Relaxed structures from a DFT study of the reaction Cl* + H* → HCl(g) (recombinative desorption) at the two atoms of one dimer (Si-Cl and Si-H) on otherwise clean Si(001)-2×1, with one Ge atom just under the site

They can include metastable forms and reference structures, such as a clean host or a free molecule. Learned potentials proposed many of the starting structures, and made any amorphous part.

A slab (ClGeH33Si111), relaxed in r2SCAN+rVV10 with the first 64 atoms held:
146
Lattice="15.3748 0 0 0 15.3748 0 0 0 22.5" pbc="T T F"
H 1.922 0.789 6
H 5.766 0.789 6
H 9.609 0.789 6
H 13.453 0.789 6
H 1.922 3.055 6
H 5.766 3.055 6
H 9.609 3.055 6
H 13.453 3.055 6
H 1.922 4.633 6
H 5.766 4.633 6
H 9.609 4.633 6
H 13.453 4.633 6
H 1.922 6.899 6
H 5.766 6.899 6
H 9.609 6.899 6
H 13.453 6.899 6
H 1.922 8.476 6
H 5.766 8.476 6
H 9.609 8.476 6
H 13.453 8.476 6
H 1.922 10.742 6
H 5.766 10.742 6
H 9.609 10.742 6
H 13.453 10.742 6
H 1.922 12.32 6
H 5.766 12.32 6
H 9.609 12.32 6
H 13.453 12.32 6
H 1.922 14.586 6
H 5.766 14.586 6
H 9.609 14.586 6
H 13.453 14.586 6
Si 1.922 1.922 6.968
Si 5.766 1.922 6.968
Si 9.609 1.922 6.968
Si 13.453 1.922 6.968
Si 1.922 5.766 6.968
Si 5.766 5.766 6.968
Si 9.609 5.766 6.968
Si 13.453 5.766 6.968
Si 1.922 9.609 6.968
Si 5.766 9.609 6.968
Si 9.609 9.609 6.968
Si 13.453 9.609 6.968
Si 1.922 13.453 6.968
Si 5.766 13.453 6.968
Si 9.609 13.453 6.968
Si 13.453 13.453 6.968
Si 0 1.922 8.327
Si 3.844 1.922 8.327
Si 7.687 1.922 8.327
Si 11.531 1.922 8.327
Si 0 5.766 8.327
Si 3.844 5.766 8.327
Si 7.687 5.766 8.327
Si 11.531 5.766 8.327
Si 0 9.609 8.327
Si 3.844 9.609 8.327
Si 7.687 9.609 8.327
Si 11.531 9.609 8.327
Si 0 13.453 8.327
Si 3.844 13.453 8.327
Si 7.687 13.453 8.327
Si 11.531 13.453 8.327
Si 3.862 0 9.688
Si 7.624 0 9.683
Si 11.546 0 9.687
Si 15.311 0 9.681
Si 3.901 3.84 9.678
Si 7.673 3.843 9.688
Si 11.588 3.844 9.688
Si 15.353 3.843 9.685
Si 3.857 7.688 9.683
Si 7.63 7.687 9.68
Si 11.56 7.688 9.677
Si 15.312 7.688 9.681
Si 3.904 11.533 9.679
Si 7.674 11.532 9.687
Si 11.59 11.53 9.687
Si 15.357 11.532 9.685
Si 1.89 0 10.94
Si 9.576 0 10.945
Si 1.949 3.842 10.939
Si 1.89 7.688 10.941
Si 9.593 7.686 10.926
Si 1.952 11.532 10.939
Si 9.635 3.849 10.96
Si 9.636 11.525 10.957
Si 5.741 0 11.147
Si 13.426 0 11.14
Si 5.787 3.833 11.131
Si 13.478 3.846 11.145
Si 5.739 7.69 11.131
Si 13.431 7.687 11.144
Si 5.791 11.539 11.134
Si 13.481 11.531 11.142
Si 1.925 1.922 12.267
Si 9.611 1.919 12.281
Si 1.915 5.764 12.265
Si 9.659 5.782 12.26
Si 1.925 9.611 12.267
Si 9.652 9.591 12.261
Si 1.925 13.453 12.267
Si 9.611 13.455 12.28
Si 13.458 1.919 12.549
Si 5.719 5.758 12.517
Si 5.75 9.615 12.533
Si 13.458 13.454 12.549
Si 5.769 1.923 12.56
Si 13.448 5.765 12.555
Si 13.453 9.612 12.551
Si 5.769 13.453 12.557
Si 7.797 9.591 13.747
Si 0.109 1.813 13.802
Si 7.798 1.796 13.824
Si 3.737 2.03 13.807
Si 11.436 2.021 13.809
Si 3.722 5.653 13.803
Si 11.42 5.714 13.804
Ge 7.769 5.799 13.786
Si 0.102 5.871 13.799
Si 0.107 9.503 13.798
Si 3.736 9.721 13.808
Si 11.424 9.664 13.798
Si 3.738 13.346 13.806
Si 11.435 13.356 13.808
Si 0.11 13.559 13.803
Si 7.795 13.573 13.822
Si 2.853 0 14.542
Si 0.993 3.844 14.534
Si 2.852 7.689 14.536
Si 0.995 11.529 14.537
Si 8.735 11.573 14.536
Si 10.544 0.001 14.551
Si 8.747 3.784 14.563
Si 8.5 7.728 15.005
Si 10.901 7.693 14.985
Si 10.961 3.858 15.242
Si 10.945 11.515 15.232
Si 0.629 -0.001 15.262
Si 3.215 3.842 15.269
Si 0.629 7.687 15.254
Si 3.218 11.534 15.269
Si 8.319 15.371 15.286
H 11.376 7.695 16.399
Cl 7.709 7.753 16.924

A slab (ClGeH33Si111), relaxed in r2SCAN+rVV10 with the first 64 atoms held:
146
Lattice="15.3748 0 0 0 15.3748 0 0 0 22.5" pbc="T T F"
H 1.922 0.789 6
H 5.766 0.789 6
H 9.609 0.789 6
H 13.453 0.789 6
H 1.922 3.055 6
H 5.766 3.055 6
H 9.609 3.055 6
H 13.453 3.055 6
H 1.922 4.633 6
H 5.766 4.633 6
H 9.609 4.633 6
H 13.453 4.633 6
H 1.922 6.899 6
H 5.766 6.899 6
H 9.609 6.899 6
H 13.453 6.899 6
H 1.922 8.476 6
H 5.766 8.476 6
H 9.609 8.476 6
H 13.453 8.476 6
H 1.922 10.742 6
H 5.766 10.742 6
H 9.609 10.742 6
H 13.453 10.742 6
H 1.922 12.32 6
H 5.766 12.32 6
H 9.609 12.32 6
H 13.453 12.32 6
H 1.922 14.586 6
H 5.766 14.586 6
H 9.609 14.586 6
H 13.453 14.586 6
Si 1.922 1.922 6.968
Si 5.766 1.922 6.968
Si 9.609 1.922 6.968
Si 13.453 1.922 6.968
Si 1.922 5.766 6.968
Si 5.766 5.766 6.968
Si 9.609 5.766 6.968
Si 13.453 5.766 6.968
Si 1.922 9.609 6.968
Si 5.766 9.609 6.968
Si 9.609 9.609 6.968
Si 13.453 9.609 6.968
Si 1.922 13.453 6.968
Si 5.766 13.453 6.968
Si 9.609 13.453 6.968
Si 13.453 13.453 6.968
Si 0 1.922 8.327
Si 3.844 1.922 8.327
Si 7.687 1.922 8.327
Si 11.531 1.922 8.327
Si 0 5.766 8.327
Si 3.844 5.766 8.327
Si 7.687 5.766 8.327
Si 11.531 5.766 8.327
Si 0 9.609 8.327
Si 3.844 9.609 8.327
Si 7.687 9.609 8.327
Si 11.531 9.609 8.327
Si 0 13.453 8.327
Si 3.844 13.453 8.327
Si 7.687 13.453 8.327
Si 11.531 13.453 8.327
Si 3.911 0 9.682
Si 7.675 0 9.687
Si 11.597 0 9.682
Si 15.359 0 9.687
Si 3.86 3.842 9.683
Si 7.63 3.845 9.69
Si 11.545 3.842 9.687
Si 15.313 3.842 9.68
Si 3.903 7.689 9.679
Si 7.659 7.687 9.68
Si 11.589 7.688 9.678
Si 15.357 7.687 9.684
Si 3.864 11.532 9.685
Si 7.631 11.53 9.689
Si 11.546 11.532 9.686
Si 15.315 11.533 9.679
Si 1.956 -0.001 10.94
Si 9.645 0.001 10.943
Si 1.891 3.842 10.939
Si 1.95 7.687 10.94
Si 9.63 7.686 10.926
Si 1.893 11.531 10.939
Si 9.585 3.847 10.96
Si 9.586 11.523 10.958
Si 5.796 0.002 11.144
Si 13.481 -0.001 11.143
Si 5.735 3.842 11.141
Si 13.426 3.836 11.135
Si 5.783 7.692 11.14
Si 13.475 7.686 11.136
Si 5.74 11.53 11.144
Si 13.429 11.539 11.132
Si 1.923 1.921 12.267
Si 9.615 1.918 12.283
Si 1.912 5.764 12.264
Si 9.592 5.782 12.26
Si 1.922 9.609 12.267
Si 9.582 9.591 12.265
Si 1.923 13.452 12.266
Si 9.613 13.455 12.275
Si 5.731 5.766 12.536
Si 13.462 5.759 12.537
Si 13.467 9.617 12.531
Si 5.767 1.923 12.556
Si 13.453 1.919 12.553
Si 5.767 9.612 12.555
Si 5.765 13.455 12.551
Si 13.452 13.453 12.555
Si 3.737 1.818 13.805
Si 11.433 1.798 13.821
Si 0.108 2.027 13.802
Si 7.795 2.018 13.817
Si 0.103 5.653 13.802
Ge 7.777 5.714 13.819
Si 11.425 5.798 13.765
Si 3.721 5.877 13.801
Si 3.737 9.502 13.802
Si 11.432 9.574 13.759
Si 0.107 9.72 13.801
Si 7.803 9.683 13.796
Si 0.108 13.345 13.803
Si 7.792 13.356 13.806
Si 3.737 13.562 13.804
Si 11.426 13.57 13.818
Si 0.995 -0.001 14.537
Si 2.845 3.845 14.537
Si 10.501 3.799 14.546
Si 0.985 7.687 14.532
Si 2.852 11.532 14.537
Si 10.495 11.565 14.538
Si 8.685 15.373 14.549
Si 8.359 7.726 14.983
Si 10.766 7.692 15.012
Si 8.285 11.523 15.236
Si 3.218 0.002 15.264
Si 0.621 3.84 15.263
Si 8.299 3.828 15.278
Si 3.206 7.69 15.262
Si 0.628 11.532 15.262
Si 10.911 15.371 15.287
H 11.314 7.694 16.398
Cl 7.637 7.74 16.93

A slab (ClGeH33Si111), relaxed in r2SCAN+rVV10 with the first 64 atoms held:
146
Lattice="15.3748 0 0 0 15.3748 0 0 0 25" pbc="T T F"
H 1.922 0.789 6
H 5.766 0.789 6
H 9.609 0.789 6
H 13.453 0.789 6
H 1.922 3.055 6
H 5.766 3.055 6
H 9.609 3.055 6
H 13.453 3.055 6
H 1.922 4.633 6
H 5.766 4.633 6
H 9.609 4.633 6
H 13.453 4.633 6
H 1.922 6.899 6
H 5.766 6.899 6
H 9.609 6.899 6
H 13.453 6.899 6
H 1.922 8.476 6
H 5.766 8.476 6
H 9.609 8.476 6
H 13.453 8.476 6
H 1.922 10.742 6
H 5.766 10.742 6
H 9.609 10.742 6
H 13.453 10.742 6
H 1.922 12.32 6
H 5.766 12.32 6
H 9.609 12.32 6
H 13.453 12.32 6
H 1.922 14.586 6
H 5.766 14.586 6
H 9.609 14.586 6
H 13.453 14.586 6
Si 1.922 1.922 6.968
Si 5.766 1.922 6.968
Si 9.609 1.922 6.968
Si 13.453 1.922 6.968
Si 1.922 5.766 6.968
Si 5.766 5.766 6.968
Si 9.609 5.766 6.968
Si 13.453 5.766 6.968
Si 1.922 9.609 6.968
Si 5.766 9.609 6.968
Si 9.609 9.609 6.968
Si 13.453 9.609 6.968
Si 1.922 13.453 6.968
Si 5.766 13.453 6.968
Si 9.609 13.453 6.968
Si 13.453 13.453 6.968
Si 0 1.922 8.327
Si 3.844 1.922 8.327
Si 7.687 1.922 8.327
Si 11.531 1.922 8.327
Si 0 5.766 8.327
Si 3.844 5.766 8.327
Si 7.687 5.766 8.327
Si 11.531 5.766 8.327
Si 0 9.609 8.327
Si 3.844 9.609 8.327
Si 7.687 9.609 8.327
Si 11.531 9.609 8.327
Si 0 13.453 8.327
Si 3.844 13.453 8.327
Si 7.687 13.453 8.327
Si 11.531 13.453 8.327
Si 3.862 0 9.688
Si 7.623 0 9.683
Si 11.545 0 9.687
Si 15.311 0 9.681
Si 3.901 3.84 9.678
Si 7.673 3.843 9.688
Si 11.587 3.844 9.688
Si 15.353 3.843 9.685
Si 3.857 7.688 9.683
Si 7.63 7.687 9.68
Si 11.56 7.688 9.677
Si 15.312 7.688 9.681
Si 3.905 11.533 9.679
Si 7.674 11.532 9.687
Si 11.589 11.53 9.687
Si 15.356 11.532 9.685
Si 1.89 0 10.941
Si 9.575 0 10.944
Si 1.949 3.843 10.938
Si 1.89 7.688 10.941
Si 9.593 7.685 10.925
Si 1.952 11.532 10.939
Si 9.634 3.849 10.96
Si 9.636 11.525 10.958
Si 5.74 0.001 11.148
Si 13.426 -0.001 11.14
Si 5.787 3.833 11.131
Si 13.477 3.846 11.144
Si 5.739 7.69 11.131
Si 13.431 7.687 11.143
Si 5.791 11.539 11.134
Si 13.48 11.53 11.142
Si 1.923 1.923 12.266
Si 9.61 1.919 12.28
Si 1.915 5.764 12.265
Si 9.659 5.783 12.26
Si 1.925 9.611 12.267
Si 9.651 9.59 12.261
Si 1.924 13.453 12.267
Si 9.609 13.455 12.28
Si 13.457 1.919 12.548
Si 5.719 5.759 12.517
Si 5.75 9.615 12.533
Si 13.457 13.454 12.549
Si 5.769 1.923 12.56
Si 13.448 5.765 12.555
Si 13.452 9.612 12.551
Si 5.769 13.453 12.557
Si 7.797 9.591 13.746
Si 0.108 1.814 13.803
Si 7.797 1.795 13.824
Si 3.736 2.031 13.805
Si 11.435 2.019 13.808
Si 3.722 5.654 13.803
Si 11.42 5.714 13.805
Ge 7.768 5.799 13.787
Si 0.103 5.871 13.799
Si 0.107 9.503 13.799
Si 3.736 9.721 13.807
Si 11.423 9.663 13.799
Si 3.738 13.346 13.805
Si 11.433 13.355 13.808
Si 0.109 13.559 13.803
Si 7.794 13.573 13.823
Si 2.852 0.001 14.537
Si 0.992 3.844 14.536
Si 2.853 7.689 14.537
Si 0.994 11.529 14.537
Si 8.733 11.573 14.536
Si 10.541 0 14.551
Si 8.745 3.784 14.563
Si 8.498 7.729 15.006
Si 10.9 7.693 14.987
Si 10.959 3.857 15.24
Si 10.943 11.515 15.231
Si 0.629 -0.001 15.261
Si 3.215 3.842 15.269
Si 0.63 7.687 15.255
Si 3.218 11.534 15.268
Si 8.316 15.37 15.289
H 11.375 7.695 16.401
Cl 7.708 7.752 16.925

A slab (GeH32Si111), relaxed in r2SCAN+rVV10 with the first 64 atoms held:
144
Lattice="15.3748 0 0 0 15.3748 0 0 0 25" pbc="T T F"
H 1.922 0.789 6
H 5.766 0.789 6
H 9.609 0.789 6
H 13.453 0.789 6
H 1.922 3.055 6
H 5.766 3.055 6
H 9.609 3.055 6
H 13.453 3.055 6
H 1.922 4.633 6
H 5.766 4.633 6
H 9.609 4.633 6
H 13.453 4.633 6
H 1.922 6.899 6
H 5.766 6.899 6
H 9.609 6.899 6
H 13.453 6.899 6
H 1.922 8.476 6
H 5.766 8.476 6
H 9.609 8.476 6
H 13.453 8.476 6
H 1.922 10.742 6
H 5.766 10.742 6
H 9.609 10.742 6
H 13.453 10.742 6
H 1.922 12.32 6
H 5.766 12.32 6
H 9.609 12.32 6
H 13.453 12.32 6
H 1.922 14.586 6
H 5.766 14.586 6
H 9.609 14.586 6
H 13.453 14.586 6
Si 1.922 1.922 6.968
Si 5.766 1.922 6.968
Si 9.609 1.922 6.968
Si 13.453 1.922 6.968
Si 1.922 5.766 6.968
Si 5.766 5.766 6.968
Si 9.609 5.766 6.968
Si 13.453 5.766 6.968
Si 1.922 9.609 6.968
Si 5.766 9.609 6.968
Si 9.609 9.609 6.968
Si 13.453 9.609 6.968
Si 1.922 13.453 6.968
Si 5.766 13.453 6.968
Si 9.609 13.453 6.968
Si 13.453 13.453 6.968
Si 0 1.922 8.327
Si 3.844 1.922 8.327
Si 7.687 1.922 8.327
Si 11.531 1.922 8.327
Si 0 5.766 8.327
Si 3.844 5.766 8.327
Si 7.687 5.766 8.327
Si 11.531 5.766 8.327
Si 0 9.609 8.327
Si 3.844 9.609 8.327
Si 7.687 9.609 8.327
Si 11.531 9.609 8.327
Si 0 13.453 8.327
Si 3.844 13.453 8.327
Si 7.687 13.453 8.327
Si 11.531 13.453 8.327
Si 3.863 0 9.689
Si 7.625 0 9.684
Si 11.546 0 9.687
Si 15.313 0 9.68
Si 3.899 3.841 9.677
Si 7.668 3.841 9.682
Si 11.587 3.844 9.687
Si 15.349 3.844 9.686
Si 3.859 7.688 9.684
Si 7.642 7.687 9.686
Si 11.561 7.687 9.682
Si 15.312 7.688 9.681
Si 3.902 11.533 9.679
Si 7.669 11.534 9.681
Si 11.589 11.53 9.685
Si 15.352 11.53 9.687
Si 1.892 0 10.942
Si 9.576 0.001 10.946
Si 1.946 3.843 10.936
Si 9.628 3.839 10.948
Si 1.89 7.688 10.942
Si 9.602 7.686 10.948
Si 1.95 11.531 10.939
Si 9.629 11.539 10.943
Si 5.743 0.001 11.149
Si 13.429 -0.001 11.138
Si 5.786 3.83 11.129
Si 5.746 7.69 11.129
Si 13.434 7.686 11.147
Si 5.791 11.541 11.132
Si 13.476 11.524 11.149
Si 13.473 3.851 11.15
Si 1.926 1.924 12.267
Si 9.614 1.918 12.279
Si 1.913 5.763 12.264
Si 9.683 5.762 12.267
Si 1.923 9.611 12.268
Si 9.677 9.615 12.262
Si 1.927 13.452 12.267
Si 9.614 13.457 12.278
Si 13.459 1.919 12.546
Si 5.715 5.759 12.512
Si 5.749 9.614 12.53
Si 13.459 13.454 12.546
Si 5.771 1.925 12.562
Si 13.44 5.77 12.567
Si 13.443 9.605 12.563
Si 5.772 13.451 12.558
Si 0.11 1.817 13.801
Si 7.8 1.796 13.824
Si 3.738 2.033 13.808
Si 11.439 2.022 13.807
Si 3.721 5.651 13.801
Ge 7.752 5.753 13.813
Si 11.419 5.759 13.836
Si 0.102 5.872 13.801
Si 0.105 9.499 13.803
Si 7.789 9.632 13.76
Si 11.42 9.618 13.829
Si 3.736 9.723 13.805
Si 3.741 13.347 13.806
Si 11.438 13.353 13.805
Si 0.111 13.555 13.801
Si 7.799 13.571 13.821
Si 2.855 0.002 14.539
Si 10.548 0 14.545
Si 0.994 3.846 14.538
Si 2.855 7.689 14.532
Si 8.864 7.717 14.536
Si 0.993 11.525 14.539
Si 8.776 11.589 14.534
Si 8.791 3.764 14.559
Si 10.996 3.865 15.242
Si 11.051 7.693 15.196
Si 10.978 11.508 15.231
Si 0.63 -0.001 15.254
Si 3.218 3.843 15.275
Si 0.636 7.685 15.258
Si 3.219 11.535 15.268
Si 8.322 15.369 15.282

A slab (GeH32Si111), relaxed in r2SCAN+rVV10 with the first 64 atoms held:
144
Lattice="15.3748 0 0 0 15.3748 0 0 0 25" pbc="T T F"
H 1.922 0.789 6
H 5.766 0.789 6
H 9.609 0.789 6
H 13.453 0.789 6
H 1.922 3.055 6
H 5.766 3.055 6
H 9.609 3.055 6
H 13.453 3.055 6
H 1.922 4.633 6
H 5.766 4.633 6
H 9.609 4.633 6
H 13.453 4.633 6
H 1.922 6.899 6
H 5.766 6.899 6
H 9.609 6.899 6
H 13.453 6.899 6
H 1.922 8.476 6
H 5.766 8.476 6
H 9.609 8.476 6
H 13.453 8.476 6
H 1.922 10.742 6
H 5.766 10.742 6
H 9.609 10.742 6
H 13.453 10.742 6
H 1.922 12.32 6
H 5.766 12.32 6
H 9.609 12.32 6
H 13.453 12.32 6
H 1.922 14.586 6
H 5.766 14.586 6
H 9.609 14.586 6
H 13.453 14.586 6
Si 1.922 1.922 6.968
Si 5.766 1.922 6.968
Si 9.609 1.922 6.968
Si 13.453 1.922 6.968
Si 1.922 5.766 6.968
Si 5.766 5.766 6.968
Si 9.609 5.766 6.968
Si 13.453 5.766 6.968
Si 1.922 9.609 6.968
Si 5.766 9.609 6.968
Si 9.609 9.609 6.968
Si 13.453 9.609 6.968
Si 1.922 13.453 6.968
Si 5.766 13.453 6.968
Si 9.609 13.453 6.968
Si 13.453 13.453 6.968
Si 0 1.922 8.327
Si 3.844 1.922 8.327
Si 7.687 1.922 8.327
Si 11.531 1.922 8.327
Si 0 5.766 8.327
Si 3.844 5.766 8.327
Si 7.687 5.766 8.327
Si 11.531 5.766 8.327
Si 0 9.609 8.327
Si 3.844 9.609 8.327
Si 7.687 9.609 8.327
Si 11.531 9.609 8.327
Si 0 13.453 8.327
Si 3.844 13.453 8.327
Si 7.687 13.453 8.327
Si 11.531 13.453 8.327
Si 3.911 0 9.682
Si 7.673 0.001 9.686
Si 11.597 0 9.681
Si 15.362 0 9.685
Si 3.857 3.842 9.684
Si 7.623 3.844 9.684
Si 11.546 3.843 9.686
Si 15.309 3.843 9.681
Si 3.905 7.689 9.68
Si 7.671 7.687 9.687
Si 11.595 7.688 9.682
Si 15.357 7.688 9.685
Si 3.86 11.531 9.686
Si 7.623 11.531 9.682
Si 11.548 11.531 9.684
Si 15.311 11.531 9.681
Si 1.957 0.001 10.94
Si 9.644 0.002 10.941
Si 1.888 3.844 10.939
Si 9.578 3.843 10.945
Si 1.952 7.689 10.94
Si 9.642 7.686 10.943
Si 1.89 11.532 10.94
Si 9.578 11.529 10.939
Si 5.797 0.002 11.144
Si 5.733 3.84 11.14
Si 13.423 3.843 11.142
Si 5.79 7.692 11.139
Si 13.481 7.686 11.143
Si 5.737 11.531 11.144
Si 13.425 11.531 11.14
Si 13.485 15.373 11.139
Si 1.924 1.923 12.268
Si 9.614 1.922 12.274
Si 1.911 5.767 12.264
Si 9.62 5.765 12.268
Si 1.921 9.61 12.268
Si 9.611 9.609 12.27
Si 1.923 13.454 12.268
Si 9.611 13.452 12.264
Si 13.458 1.918 12.546
Si 5.727 5.768 12.534
Si 13.454 9.61 12.548
Si 13.455 13.451 12.549
Si 5.77 1.923 12.557
Si 13.449 5.763 12.553
Si 5.767 9.61 12.554
Si 5.767 13.454 12.552
Si 3.739 1.815 13.806
Si 11.437 1.808 13.804
Si 0.108 2.025 13.801
Si 7.8 2.023 13.813
Si 0.101 5.655 13.803
Ge 7.762 5.664 13.84
Si 3.719 5.874 13.802
Si 11.425 5.869 13.807
Si 3.737 9.502 13.804
Si 11.43 9.501 13.804
Si 0.105 9.715 13.802
Si 7.797 9.729 13.807
Si 0.107 13.342 13.804
Si 7.797 13.347 13.8
Si 3.739 13.56 13.804
Si 11.427 13.558 13.8
Si 2.846 3.841 14.539
Si 10.55 3.831 14.543
Si 0.987 7.685 14.536
Si 2.85 11.531 14.536
Si 10.541 11.531 14.534
Si 0.992 15.371 14.537
Si 8.687 15.37 14.532
Si 8.695 7.718 14.563
Si 3.216 -0.001 15.264
Si 0.622 3.84 15.263
Si 8.334 3.805 15.311
Si 3.21 7.688 15.265
Si 10.925 7.69 15.272
Si 0.627 11.528 15.265
Si 8.319 11.54 15.266
Si 10.91 15.37 15.264

A slab (GeH32Si111), relaxed in r2SCAN+rVV10 with the first 64 atoms held:
144
Lattice="15.3748 0 0 0 15.3748 0 0 0 25" pbc="T T F"
H 1.922 0.789 6
H 5.766 0.789 6
H 9.609 0.789 6
H 13.453 0.789 6
H 1.922 3.055 6
H 5.766 3.055 6
H 9.609 3.055 6
H 13.453 3.055 6
H 1.922 4.633 6
H 5.766 4.633 6
H 9.609 4.633 6
H 13.453 4.633 6
H 1.922 6.899 6
H 5.766 6.899 6
H 9.609 6.899 6
H 13.453 6.899 6
H 1.922 8.476 6
H 5.766 8.476 6
H 9.609 8.476 6
H 13.453 8.476 6
H 1.922 10.742 6
H 5.766 10.742 6
H 9.609 10.742 6
H 13.453 10.742 6
H 1.922 12.32 6
H 5.766 12.32 6
H 9.609 12.32 6
H 13.453 12.32 6
H 1.922 14.586 6
H 5.766 14.586 6
H 9.609 14.586 6
H 13.453 14.586 6
Si 1.922 1.922 6.968
Si 5.766 1.922 6.968
Si 9.609 1.922 6.968
Si 13.453 1.922 6.968
Si 1.922 5.766 6.968
Si 5.766 5.766 6.968
Si 9.609 5.766 6.968
Si 13.453 5.766 6.968
Si 1.922 9.609 6.968
Si 5.766 9.609 6.968
Si 9.609 9.609 6.968
Si 13.453 9.609 6.968
Si 1.922 13.453 6.968
Si 5.766 13.453 6.968
Si 9.609 13.453 6.968
Si 13.453 13.453 6.968
Si 0 1.922 8.327
Si 3.844 1.922 8.327
Si 7.687 1.922 8.327
Si 11.531 1.922 8.327
Si 0 5.766 8.327
Si 3.844 5.766 8.327
Si 7.687 5.766 8.327
Si 11.531 5.766 8.327
Si 0 9.609 8.327
Si 3.844 9.609 8.327
Si 7.687 9.609 8.327
Si 11.531 9.609 8.327
Si 0 13.453 8.327
Si 3.844 13.453 8.327
Si 7.687 13.453 8.327
Si 11.531 13.453 8.327
Si 3.86 0 9.686
Si 7.623 0 9.682
Si 11.548 0 9.685
Si 15.311 0 9.681
Si 3.905 3.842 9.68
Si 7.671 3.845 9.687
Si 11.595 3.843 9.682
Si 15.357 3.844 9.685
Si 3.857 7.689 9.684
Si 7.623 7.686 9.684
Si 11.546 7.688 9.686
Si 15.309 7.688 9.681
Si 3.911 11.531 9.682
Si 7.674 11.53 9.686
Si 11.598 11.531 9.681
Si 15.361 11.532 9.685
Si 1.89 0.002 10.941
Si 1.951 3.846 10.939
Si 9.642 3.843 10.943
Si 1.887 7.69 10.94
Si 9.578 7.684 10.945
Si 1.957 11.534 10.94
Si 9.645 11.527 10.941
Si 9.578 15.373 10.939
Si 5.737 0 11.143
Si 13.425 0 11.14
Si 5.79 3.839 11.139
Si 13.481 3.845 11.142
Si 5.733 7.691 11.14
Si 13.423 7.688 11.142
Si 5.797 11.528 11.144
Si 13.485 11.534 11.139
Si 1.921 1.925 12.267
Si 9.611 1.919 12.268
Si 1.911 5.768 12.266
Si 9.62 5.763 12.27
Si 1.925 9.612 12.267
Si 9.614 9.606 12.273
Si 1.924 13.455 12.269
Si 9.611 13.451 12.266
Si 13.454 1.921 12.548
Si 5.726 5.763 12.534
Si 13.457 9.613 12.547
Si 13.455 13.454 12.549
Si 5.766 1.922 12.554
Si 13.449 5.767 12.551
Si 5.77 9.608 12.557
Si 5.767 13.452 12.551
Si 0.106 1.814 13.802
Si 7.798 1.804 13.803
Si 3.736 2.03 13.803
Si 11.429 2.03 13.803
Si 3.719 5.656 13.805
Si 11.426 5.662 13.808
Si 0.1 5.872 13.803
Ge 7.759 5.869 13.843
Si 0.108 9.505 13.801
Si 7.801 9.509 13.811
Si 3.738 9.714 13.805
Si 11.436 9.725 13.804
Si 3.74 13.344 13.806
Si 11.427 13.348 13.802
Si 0.107 13.56 13.804
Si 7.796 13.56 13.803
Si 10.539 0.002 14.534
Si 0.987 3.843 14.538
Si 2.843 7.688 14.54
Si 10.554 7.702 14.545
Si 0.996 11.532 14.537
Si 8.685 11.537 14.534
Si 2.853 15.373 14.535
Si 8.695 3.816 14.562
Si 0.629 0 15.262
Si 3.211 3.841 15.267
Si 10.924 3.841 15.272
Si 0.617 7.689 15.26
Si 8.336 7.729 15.311
Si 3.219 11.53 15.265
Si 10.909 11.537 15.265
Si 8.318 15.369 15.265
